Relaxed structures: F-43m GaP(111)A on F-43m GaAs(111)B

4 cells of GaP(111)A on 4 of GaAs(111)B, with [1-10] along [10-1]; the film is strained by +4.0% and +4.0% in the plane and −1.5% along its normal. The learned potential PET-MAD placed the film on the substrate, for up to three pairs of terminations. DFT then relaxed up to 6 Å on each side of the interface, with the rest of the substrate held and the rest of the film rigid, and the same atoms of each slab alone.

The interface (28 As, 60 Ga and 32 P atoms), relaxed in r2SCAN+rVV10:
120
Lattice="7.9899 0 0 -3.9949 6.9194 0 0 0 60.48" pbc="T T F"
Ga 3.992 2.481 7.443
Ga -2.154 5.673 7.444
Ga 2.153 5.671 7.439
As -0.003 0.291 7.527
As -1.746 3.308 7.526
As 1.741 3.31 7.524
As 0 6.915 7.587
Ga 0.002 0.004 10.008
Ga -1.991 3.454 10.008
Ga 1.993 3.455 10.006
Ga 0.003 6.918 10.083
As 1.993 1.155 10.873
As 6.001 1.155 10.874
As 0.002 4.604 10.873
As 3.996 4.611 10.863
Ga 1.998 1.153 13.31
Ga 5.992 1.153 13.31
Ga 0 4.613 13.31
Ga 3.995 4.613 13.31
As 0 2.307 14.125
As 3.995 2.307 14.125
As -1.998 5.766 14.125
As 1.998 5.766 14.125
Ga 0 2.307 16.572
Ga 3.995 2.307 16.572
Ga -1.998 5.766 16.572
Ga 1.998 5.766 16.572
As 0 0 17.387
As 3.995 0 17.387
As -1.997 3.46 17.387
As 1.997 3.46 17.387
Ga 0 0 19.833
Ga 3.995 0 19.833
Ga -1.997 3.46 19.833
Ga 1.997 3.46 19.833
As 1.998 1.153 20.649
As 5.992 1.153 20.649
As 0 4.613 20.649
As 3.995 4.613 20.649
Ga 1.998 1.153 23.095
Ga 5.992 1.153 23.095
Ga 0 4.613 23.095
Ga 3.995 4.613 23.095
As 0 2.307 23.91
As 3.995 2.307 23.909
As -1.998 5.766 23.91
As 1.998 5.766 23.91
Ga -0.002 2.309 26.355
Ga 3.993 2.308 26.355
Ga -2 5.768 26.355
Ga 1.995 5.769 26.355
As -0.002 0.003 27.167
As 3.993 0.002 27.17
As 1.996 3.462 27.168
As 5.99 3.462 27.169
Ga 3.989 0.003 29.619
Ga 7.983 0.003 29.616
Ga 1.992 3.463 29.617
Ga 5.987 3.463 29.618
P 1.99 1.157 30.34
P 5.987 1.156 30.342
P -0.005 4.616 30.343
P 3.989 4.616 30.343
Ga 1.986 1.159 32.704
Ga 5.981 1.159 32.706
Ga -0.011 4.619 32.707
Ga 3.985 4.619 32.707
P -0.011 2.312 33.434
P 3.982 2.312 33.434
P -2.009 5.773 33.435
P 1.986 5.772 33.434
Ga -0.023 2.319 35.797
Ga 3.972 2.319 35.797
Ga -2.02 5.778 35.797
Ga 1.975 5.778 35.797
P 3.973 0.012 36.533
P 7.968 0.012 36.533
P 1.975 3.472 36.533
P 5.97 3.472 36.533
Ga 3.972 0.012 38.889
Ga 7.967 0.012 38.889
Ga 1.975 3.472 38.889
Ga 5.97 3.472 38.889
P 1.975 1.165 39.624
P 5.97 1.165 39.624
P -0.022 4.625 39.624
P 3.973 4.625 39.624
Ga 1.975 1.165 41.981
Ga 5.97 1.165 41.981
Ga -0.023 4.625 41.981
Ga 3.972 4.625 41.981
P -0.022 2.318 42.716
P 3.973 2.318 42.716
P -2.02 5.778 42.716
P 1.975 5.778 42.716
Ga -0.023 2.319 45.072
Ga 3.972 2.319 45.072
Ga -2.02 5.778 45.072
Ga 1.975 5.778 45.072
P 3.973 0.012 45.807
P 7.968 0.012 45.807
P 1.975 3.472 45.807
P 5.97 3.472 45.807
Ga 3.969 0.02 48.163
Ga 1.993 3.491 48.178
Ga 5.952 3.489 48.179
Ga 3.97 6.919 48.178
P 1.967 1.177 48.827
P 5.972 1.175 48.827
P -0.022 4.626 48.827
P 3.972 4.633 49.109
Ga 1.827 1.264 51.156
Ga 6.107 1.261 51.157
Ga -0.027 4.476 51.159
Ga 3.964 4.647 51.636
P 3.97 2.18 51.965
P -1.888 5.871 51.966
P 1.832 5.87 51.974
P -0.029 2.332 52.149
Ga 3.962 0.032 53.069

The strained slab of F-43m GaP(111)A alone (32 Ga and 32 P atoms), relaxed in r2SCAN+rVV10:
64
Lattice="7.9899 0 0 -3.9949 6.9194 0 0 0 36" pbc="T T F"
P 1.994 1.322 6.634
Ga -1.992 3.633 6.573
P 0.163 4.518 6.63
P 3.847 4.532 6.634
Ga -3.843 6.832 6.574
Ga -0.149 6.827 6.573
P 5.992 1.153 6.695
Ga 1.998 1.158 9.03
Ga 0.007 4.609 9.026
Ga 3.992 4.611 9.03
Ga 5.993 1.153 9.106
P 0.007 2.309 9.804
P 3.99 2.309 9.804
P -1.995 5.765 9.811
P 1.998 5.759 9.804
Ga -0.004 2.309 12.165
Ga 3.991 2.309 12.165
Ga -2.002 5.768 12.165
Ga 1.993 5.768 12.165
P 3.991 0.002 12.9
P 7.986 0.002 12.9
P 1.994 3.462 12.9
P 5.989 3.462 12.9
Ga 3.99 0.002 15.257
Ga 7.985 0.002 15.257
Ga 1.993 3.462 15.257
Ga 5.988 3.462 15.257
P 1.994 1.155 15.992
P 5.989 1.155 15.992
P -0.004 4.615 15.992
P 3.991 4.615 15.992
Ga 1.993 1.155 18.349
Ga 5.988 1.155 18.349
Ga -0.004 4.615 18.349
Ga 3.99 4.615 18.349
P -0.004 2.309 19.084
P 3.991 2.309 19.084
P -2.001 5.768 19.084
P 1.994 5.768 19.084
Ga -0.004 2.309 21.44
Ga 3.991 2.309 21.44
Ga -2.002 5.768 21.44
Ga 1.993 5.768 21.44
P 3.991 0.002 22.176
P 7.986 0.002 22.176
P 1.994 3.462 22.176
P 5.989 3.462 22.176
Ga 3.987 0.01 24.531
Ga 2.011 3.481 24.546
Ga 5.97 3.479 24.547
Ga 3.988 6.909 24.546
P 1.985 1.167 25.195
P 5.99 1.165 25.195
P -0.004 4.616 25.195
P 3.99 4.623 25.477
Ga 1.845 1.254 27.524
Ga 6.126 1.251 27.525
Ga -0.008 4.466 27.527
Ga 3.982 4.637 28.004
P 3.988 2.17 28.333
P -1.869 5.861 28.334
P 1.85 5.86 28.342
P -0.01 2.322 28.517
Ga 3.981 0.022 29.437

The interface (28 As, 60 Ga and 32 P atoms), relaxed in r2SCAN+rVV10:
120
Lattice="7.9899 0 0 -3.9949 6.9194 0 0 0 60.48" pbc="T T F"
As -2.003 5.761 6.688
Ga -2.003 3.704 8.246
Ga -3.782 6.794 8.255
Ga -0.223 6.79 8.257
As 5.984 1.148 8.775
Ga 1.994 3.463 9.13
As 1.994 1.129 9.394
As -0.03 4.619 9.395
As 4.017 4.624 9.398
Ga 5.992 1.155 11.492
Ga 1.997 1.166 11.816
Ga 0.011 4.606 11.816
Ga 3.985 4.607 11.819
As 0 2.307 12.55
As 3.995 2.307 12.55
As -1.998 5.766 12.55
As 1.998 5.766 12.55
Ga 0 2.307 14.997
Ga 3.995 2.307 14.997
Ga -1.998 5.766 14.997
Ga 1.998 5.766 14.997
As 0 0 15.812
As 3.995 0 15.812
As -1.997 3.46 15.812
As 1.997 3.46 15.812
Ga 0 0 18.259
Ga 3.995 0 18.259
Ga -1.997 3.46 18.259
Ga 1.997 3.46 18.259
As 1.998 1.153 19.074
As 5.992 1.153 19.074
As 0 4.613 19.074
As 3.995 4.613 19.074
Ga 1.998 1.153 21.52
Ga 5.992 1.153 21.52
Ga 0 4.613 21.52
Ga 3.995 4.613 21.52
As 0 2.307 22.336
As 3.995 2.307 22.336
As -1.998 5.766 22.336
As 1.998 5.766 22.336
Ga -0.001 2.309 24.777
Ga 3.994 2.308 24.794
Ga -1.998 5.768 24.777
Ga 1.997 5.768 24.776
As -0.001 0.001 25.586
As -1.991 3.465 25.597
As 1.989 3.465 25.597
As -0.001 6.912 25.596
Ga -0.002 0.002 28.028
Ga -1.962 3.483 28.043
Ga 1.957 3.484 28.043
Ga -0.002 6.877 28.042
As 1.995 1.155 28.828
As 5.99 1.154 28.828
P -0.003 4.614 28.825
As 3.992 4.615 28.828
Ga -0.006 4.615 31.206
Ga 1.991 1.155 31.263
Ga 5.988 1.154 31.264
Ga 3.989 4.615 31.263
P -0.006 2.316 31.971
P 3.99 2.308 31.986
P -1.997 5.764 31.97
P 1.984 5.763 31.971
Ga -0.007 2.313 34.329
Ga 3.989 2.308 34.339
Ga -2 5.765 34.329
Ga 1.987 5.764 34.33
P 7.982 0.001 35.047
P 3.989 0.001 35.056
P 1.99 3.46 35.056
P 5.986 3.461 35.057
Ga 3.987 0 37.408
Ga 7.982 0 37.408
Ga 1.989 3.46 37.408
Ga 5.984 3.46 37.408
P 1.99 1.153 38.143
P 5.985 1.153 38.143
P -0.008 4.613 38.143
P 3.987 4.613 38.143
Ga 1.989 1.153 40.5
Ga 5.984 1.153 40.5
Ga -0.008 4.613 40.5
Ga 3.987 4.613 40.5
P -0.008 2.306 41.235
P 3.987 2.306 41.235
P -2.005 5.766 41.235
P 1.99 5.766 41.235
Ga -0.008 2.306 43.592
Ga 3.987 2.306 43.592
Ga -2.006 5.766 43.592
Ga 1.989 5.766 43.592
P 3.987 0 44.327
P 7.982 0 44.327
P 1.99 3.459 44.327
P 5.985 3.459 44.327
Ga 3.987 0 46.683
Ga 7.982 0 46.683
Ga 1.989 3.46 46.683
Ga 5.984 3.46 46.683
P 1.99 1.153 47.418
P 5.985 1.153 47.418
P -0.008 4.613 47.418
P 3.987 4.613 47.418
Ga 2.006 1.171 49.784
Ga 5.964 1.172 49.784
Ga -0.01 4.62 49.771
Ga 3.985 4.599 49.785
P -0.011 2.288 50.521
P 3.985 2.314 50.496
P -2.03 5.785 50.523
P 2.009 5.787 50.519
Ga -0.014 2.8 52.828
Ga -1.58 5.528 52.829
Ga 1.561 5.533 52.825
Ga 3.981 2.32 52.861
P 3.984 0.041 53.788
P 2.008 3.457 53.79
P 5.957 3.455 53.792

The strained slab of F-43m GaP(111)A alone (32 Ga and 32 P atoms), relaxed in r2SCAN+rVV10:
64
Lattice="7.9899 0 0 -3.9949 6.9194 0 0 0 38.4" pbc="T T F"
P -1.994 3.453 7.081
Ga 5.986 1.439 8.546
Ga -0.254 4.469 8.546
Ga 4.254 4.46 8.539
P 1.999 5.762 8.978
Ga 1.987 1.156 9.388
P 3.967 2.292 9.547
P -2.001 5.792 9.547
P 0.01 2.297 9.558
Ga 1.994 5.763 11.51
Ga 0.016 2.292 11.902
Ga 3.972 2.292 11.895
Ga -2.001 5.786 11.895
P 1.994 3.506 12.527
P 0.039 6.892 12.527
P 3.948 6.892 12.528
P 5.987 3.458 12.556
Ga 3.987 0 14.896
Ga 7.982 0 14.896
Ga 1.989 3.46 14.896
Ga 5.984 3.46 14.896
P 1.99 1.153 15.632
P 5.985 1.153 15.632
P -0.008 4.613 15.632
P 3.987 4.613 15.632
Ga 1.989 1.153 17.988
Ga 5.984 1.153 17.988
Ga -0.008 4.613 17.988
Ga 3.987 4.613 17.988
P -0.008 2.306 18.723
P 3.987 2.306 18.723
P -2.005 5.766 18.723
P 1.99 5.766 18.723
Ga -0.008 2.306 21.08
Ga 3.987 2.306 21.08
Ga -2.006 5.766 21.08
Ga 1.989 5.766 21.08
P 3.987 0 21.815
P 7.982 0 21.815
P 1.99 3.459 21.815
P 5.985 3.459 21.815
Ga 3.987 0 24.172
Ga 7.982 0 24.172
Ga 1.989 3.46 24.172
Ga 5.984 3.46 24.172
P 1.99 1.153 24.907
P 5.985 1.153 24.907
P -0.008 4.613 24.907
P 3.987 4.613 24.907
Ga 2.006 1.171 27.273
Ga 5.964 1.172 27.272
Ga -0.01 4.62 27.26
Ga 3.985 4.599 27.273
P -0.011 2.288 28.009
P 3.985 2.314 27.984
P -2.03 5.785 28.011
P 2.009 5.787 28.008
Ga 3.981 2.32 30.349
Ga -0.014 2.8 30.316
Ga -1.58 5.528 30.317
Ga 1.561 5.533 30.314
P 3.984 0.041 31.277
P 2.008 3.457 31.278
P 5.957 3.455 31.28

The interface (28 As, 60 Ga and 32 P atoms), relaxed in r2SCAN+rVV10:
120
Lattice="7.9899 0 0 -3.9949 6.9194 0 0 0 60.48" pbc="T T F"
As -0.003 0.291 7.244
Ga 3.992 2.481 7.16
As -1.746 3.308 7.242
As 1.741 3.31 7.241
Ga -2.154 5.673 7.16
Ga 2.153 5.671 7.156
As 0 6.915 7.304
Ga 0.002 0.004 9.725
Ga -1.991 3.454 9.725
Ga 1.993 3.455 9.722
Ga 0.003 6.918 9.799
As 1.993 1.155 10.589
As 6.001 1.155 10.59
As 0.002 4.604 10.589
As 3.996 4.611 10.579
Ga 1.998 1.153 13.026
Ga 5.992 1.153 13.026
Ga 0 4.613 13.026
Ga 3.995 4.613 13.026
As 0 2.307 13.842
As 3.995 2.307 13.842
As -1.998 5.766 13.842
As 1.998 5.766 13.842
Ga 0 2.307 16.288
Ga 3.995 2.307 16.288
Ga -1.998 5.766 16.288
Ga 1.998 5.766 16.288
As 0 0 17.103
As 3.995 0 17.103
As -1.997 3.46 17.103
As 1.997 3.46 17.103
Ga 0 0 19.55
Ga 3.995 0 19.55
Ga -1.997 3.46 19.55
Ga 1.997 3.46 19.55
As 1.998 1.153 20.365
As 5.992 1.153 20.365
As 0 4.613 20.365
As 3.995 4.613 20.365
Ga 1.998 1.153 22.812
Ga 5.992 1.153 22.812
Ga 0 4.613 22.812
Ga 3.995 4.613 22.812
As -0.014 2.314 23.539
As 4.002 2.31 23.613
As -1.997 5.758 23.612
As 2.005 5.761 23.745
Ga -0.149 2.39 25.936
Ga 4.069 2.434 26.053
Ga -2.072 5.636 26.052
Ga 2.04 5.74 26.298
As 3.946 0.026 26.74
As 0.073 0.096 26.903
As 1.949 3.346 26.903
As -1.995 3.457 27.162
Ga 1.258 1.578 28.534
P 3.331 0.38 28.922
Ga 4.278 1.813 30.669
Ga 0.42 2.06 30.712
Ga -1.433 5.762 30.668
Ga 2.478 5.483 31.069
P 4.526 4.302 31.219
P 6.398 0.9 31.45
P 0.417 4.382 31.449
P 2.317 0.964 31.765
Ga 4.463 4.339 33.721
Ga 6.429 0.889 33.841
Ga 0.443 4.362 33.84
Ga 2.436 0.896 34.032
P -1.554 3.2 34.554
P 2.458 3.233 34.59
P -3.572 6.628 34.59
P 0.455 6.653 34.621
Ga -1.544 3.194 36.954
Ga 2.45 3.194 36.954
Ga -3.542 6.653 36.954
Ga 0.453 6.653 36.954
P 0.453 2.041 37.689
P 4.448 2.041 37.689
P -1.544 5.501 37.689
P 2.451 5.501 37.689
Ga 0.453 2.04 40.046
Ga 4.448 2.04 40.046
Ga -1.544 5.5 40.046
Ga 2.45 5.5 40.046
P 2.451 0.888 40.781
P 6.446 0.888 40.781
P 0.453 4.347 40.781
P 4.448 4.347 40.781
Ga 2.45 0.887 43.137
Ga 6.445 0.887 43.137
Ga 0.453 4.347 43.137
Ga 4.448 4.347 43.137
P -1.544 3.194 43.873
P 2.451 3.194 43.873
P -3.542 6.654 43.873
P 0.453 6.654 43.873
Ga -1.544 3.194 46.229
Ga 2.45 3.194 46.229
Ga -3.542 6.653 46.229
Ga 0.453 6.653 46.229
P 0.453 2.041 46.964
P 4.448 2.041 46.964
P -1.544 5.501 46.964
P 2.451 5.501 46.964
Ga 0.427 2.032 49.33
Ga 4.459 2.033 49.331
Ga -1.552 5.502 49.317
Ga 2.443 5.523 49.33
P 6.438 0.89 50.042
P 2.443 0.914 50.065
P 0.468 4.335 50.067
P 4.419 4.336 50.069
Ga 2.438 0.4 52.371
Ga 6.431 0.889 52.407
Ga 0.023 4.589 52.374
Ga 4.867 4.597 52.375
P -1.554 3.167 53.338
P -3.579 6.671 53.334
P 0.465 6.668 53.335
